Relaxed structures: P63/mmc Lu(0001) on P63/mmc Zr2N2S(0001)

1 cell of Lu(0001) on 1 of Zr2N2S(0001), with [2-1-10] along [11-20]; the film is strained by +3.2% and +3.2% in the plane and −1.7% along its normal. The learned potential PET-MAD placed the film on the substrate, for up to three pairs of terminations. DFT then relaxed up to 6 Å on each side of the interface, with the rest of the substrate held and the rest of the film rigid, and the same atoms of each slab alone.

The interface (5 Lu, 8 N, 4 S and 8 Zr atoms), relaxed in r2SCAN+rVV10:
25
Lattice="3.6117 0 0 -1.8059 3.1279 0 0 0 50.4" pbc="T T F"
N 1.808 1.052 6.943
Zr 0.002 2.092 7.481
S 0 0.002 9.355
Zr -0.003 2.085 11.251
N 1.806 1.043 11.686
N 0 2.085 13.428
Zr 1.806 1.043 13.872
S 0 0 15.767
Zr 1.806 1.043 17.662
N 0 2.085 18.107
N 1.806 1.043 19.848
Zr 0 2.085 20.293
S 0 0 22.188
Zr 0 2.085 24.083
N 1.806 1.043 24.528
N 0 2.086 26.285
Zr 1.805 1.043 26.678
S 3.606 0.005 28.656
Zr 1.799 1.048 30.354
N -0.014 2.095 31.424
Lu 3.599 0.009 32.722
Lu 1.759 1.069 35.647
Lu 3.539 0.036 38.387
Lu 1.733 1.079 41.045
Lu 3.538 0.028 43.622

The slab of P63/mmc Zr2N2S(0001) alone (8 N, 4 S and 8 Zr atoms), relaxed in r2SCAN+rVV10:
20
Lattice="3.6117 0 0 -1.8059 3.1279 0 0 0 38.4" pbc="T T F"
N 1.808 1.052 7.166
Zr 0.002 2.092 7.705
S 0 0.002 9.579
Zr -0.003 2.085 11.475
N 1.806 1.043 11.91
N 0 2.085 13.651
Zr 1.806 1.043 14.096
S 0 0 15.991
Zr 1.806 1.043 17.886
N 0 2.085 18.331
N 1.806 1.043 20.072
Zr 0 2.085 20.517
S 0 0 22.412
Zr 0 2.085 24.307
N 1.806 1.043 24.752
N 0 2.085 26.489
Zr 1.806 1.043 26.934
S 0.001 0.001 28.826
Zr 1.807 1.045 30.704
N 0.001 2.087 31.224

The strained slab of P63/mmc Lu(0001) alone (5 Lu atoms), relaxed in r2SCAN+rVV10:
5
Lattice="3.6117 0 0 -1.8059 3.1279 0 0 0 24" pbc="T T F"
Lu 3.437 0.109 6.707
Lu 1.646 1.145 9.32
Lu 3.444 0.107 12
Lu 1.637 1.15 14.658
Lu 3.442 0.099 17.235
